Relaxed crystal structures

PtS2Br6 (P-1), relaxed in r2SCAN+rVV10:
{"group": "P-1", "cell": {"a": 5.186, "b": 6.317, "c": 8.339, "alpha": 100.82, "beta": 98.69, "gamma": 103.82}, "sites": [["Pt", "1a", 0, 0, 0], ["S", "2i", 0.2654, 0.2881, 0.2101], ["Br", "2i", 0.0069, 0.5235, 0.2293], ["Br", "2i", 0.2873, 0.1872, 0.4512], ["Br", "2i", 0.3384, 0.1342, 0.8388]]}

PdSe2Br6 (P-1), relaxed in r2SCAN+rVV10:
{"group": "P-1", "cell": {"a": 4.906, "b": 6.654, "c": 8.841, "alpha": 105.9, "beta": 97.1, "gamma": 97.08}, "sites": [["Pd", "1a", 0, 0, 0], ["Se", "2i", 0.3311, 0.251, 0.2117], ["Br", "2i", 0.0733, 0.53, 0.2195], ["Br", "2i", 0.2735, 0.1925, 0.4554], ["Br", "2i", 0.3255, 0.129, 0.8447]]}

PdSe2Cl6 (P-1), relaxed in r2SCAN+rVV10:
{"group": "P-1", "cell": {"a": 4.858, "b": 6.111, "c": 8.316, "alpha": 104.43, "beta": 95.72, "gamma": 97.81}, "sites": [["Pd", "1a", 0, 0, 0], ["Se", "2i", 0.3402, 0.2683, 0.2127], ["Cl", "2i", 0.0925, 0.5473, 0.2305], ["Cl", "2i", 0.2824, 0.1976, 0.4502], ["Cl", "2i", 0.3208, 0.0967, 0.8308]]}

PdTe2I6 (P-1), relaxed in r2SCAN+rVV10:
{"group": "P-1", "cell": {"a": 4.553, "b": 7.575, "c": 12.269, "alpha": 122.44, "beta": 92.6, "gamma": 98.04}, "sites": [["Pd", "1a", 0, 0, 0], ["Te", "2i", 0.3674, 0.259, 0.2139], ["I", "2i", 0.1753, 0.6402, 0.2855], ["I", "2i", 0.1488, 0.2228, 0.4081], ["I", "2i", 0.3848, 0.1889, 0.9233]]}

PtTe2I6 (P-1), relaxed in r2SCAN+rVV10:
{"group": "P-1", "cell": {"a": 7.748, "b": 10.084, "c": 9.75, "alpha": 100.38, "beta": 71.99, "gamma": 77.06}, "sites": [["Pt", "2i", 0.955, 0.1068, 0.1959], ["Te", "2i", 0.2571, 0.9744, 0.9524], ["Te", "2i", 0.8925, 0.3474, 0.122], ["I", "2i", 0.1975, 0.1739, 0.3315], ["I", "2i", 0.648, 0.1892, 0.4515], ["I", "2i", 0.0772, 0.8438, 0.2263], ["I", "2i", 0.3614, 0.2004, 0.8622], ["I", "2i", 0.8976, 0.5478, 0.3546], ["I", "2i", 0.505, 0.443, 0.2002]]}

PtTe2Br6 (P-1), relaxed in r2SCAN+rVV10:
{"group": "P-1", "cell": {"a": 7.383, "b": 10.673, "c": 8.383, "alpha": 104.91, "beta": 68.04, "gamma": 82.07}, "sites": [["Pt", "2i", 0.9559, 0.1353, 0.2083], ["Te", "2i", 0.2763, 0.9617, 0.9364], ["Te", "2i", 0.9695, 0.3135, 0.0505], ["Br", "2i", 0.2009, 0.2196, 0.3295], ["Br", "2i", 0.6457, 0.277, 0.4963], ["Br", "2i", 0.0173, 0.918, 0.2878], ["Br", "2i", 0.437, 0.1056, 0.7535], ["Br", "2i", 0.9481, 0.5212, 0.2928], ["Br", "2i", 0.6108, 0.3965, 0.1035]]}

PtPo2I6 (P-1), relaxed in r2SCAN+rVV10:
{"group": "P-1", "cell": {"a": 4.53, "b": 7.689, "c": 12.412, "alpha": 122.74, "beta": 91.04, "gamma": 98.67}, "sites": [["Pt", "1a", 0, 0, 0], ["Po", "2i", 0.3962, 0.2507, 0.2119], ["I", "2i", 0.193, 0.6392, 0.2856], ["I", "2i", 0.1492, 0.2228, 0.4113], ["I", "2i", 0.357, 0.1909, 0.9168]]}

PtSe2Br6 (P-1), relaxed in r2SCAN+rVV10:
{"group": "P-1", "cell": {"a": 7.263, "b": 9.891, "c": 8.377, "alpha": 104.72, "beta": 68.08, "gamma": 83.51}, "sites": [["Pt", "2i", 0.9592, 0.1329, 0.2051], ["Se", "2i", 0.2597, 0.9719, 0.9366], ["Se", "2i", 0.9506, 0.3323, 0.0803], ["Br", "2i", 0.2094, 0.2232, 0.3222], ["Br", "2i", 0.6547, 0.2709, 0.4941], ["Br", "2i", 0.0197, 0.9099, 0.2854], ["Br", "2i", 0.4259, 0.1127, 0.7664], ["Br", "2i", 0.9262, 0.5353, 0.3163], ["Br", "2i", 0.6196, 0.4023, 0.1074]]}

PtSe2Br6 (P-1), relaxed in r2SCAN+rVV10:
{"group": "P-1", "cell": {"a": 6.163, "b": 8.929, "c": 12.177, "alpha": 71.37, "beta": 70.99, "gamma": 60.02}, "sites": [["Pt", "2i", 0.9892, 0.8028, 0.0995], ["Se", "2i", 1.0204, 0.9025, 0.2596], ["Se", "2i", 1.161, 0.6234, 0.3915], ["Br", "2i", 0.3341, 0.8956, 0.9698], ["Br", "2i", 0.3043, 0.5045, 0.1683], ["Br", "2i", 0.6528, 0.7131, 0.2242], ["Br", "2i", -0.0075, 0.7151, 0.9239], ["Br", "2i", 0.5893, 0.0572, 0.3475], ["Br", "2i", 0.0657, 0.748, 0.5566]]}

PtS2Br6 (P-1), relaxed in r2SCAN+rVV10:
{"group": "P-1", "cell": {"a": 7.251, "b": 9.496, "c": 8.387, "alpha": 104.73, "beta": 67.42, "gamma": 84.55}, "sites": [["Pt", "2i", 0.9616, 0.132, 0.2008], ["S", "2i", 0.2446, 0.9779, 0.9349], ["S", "2i", 0.9386, 0.3424, 0.0992], ["Br", "2i", 0.2149, 0.2262, 0.3131], ["Br", "2i", 0.6602, 0.266, 0.4952], ["Br", "2i", 0.0194, 0.9059, 0.2859], ["Br", "2i", 0.4186, 0.1101, 0.7724], ["Br", "2i", 0.9127, 0.5399, 0.3272], ["Br", "2i", 0.6309, 0.3995, 0.1123]]}

PdSe2I6 (P-1), relaxed in r2SCAN+rVV10:
{"group": "P-1", "cell": {"a": 5.336, "b": 6.961, "c": 9.624, "alpha": 106.32, "beta": 98.56, "gamma": 99.96}, "sites": [["Pd", "1a", 0, 0, 0], ["Se", "2i", 0.306, 0.258, 0.21], ["I", "2i", 1.0273, 0.531, 0.2104], ["I", "2i", 0.2828, 0.1895, 0.4556], ["I", "2i", 0.3262, 0.15, 0.8561]]}
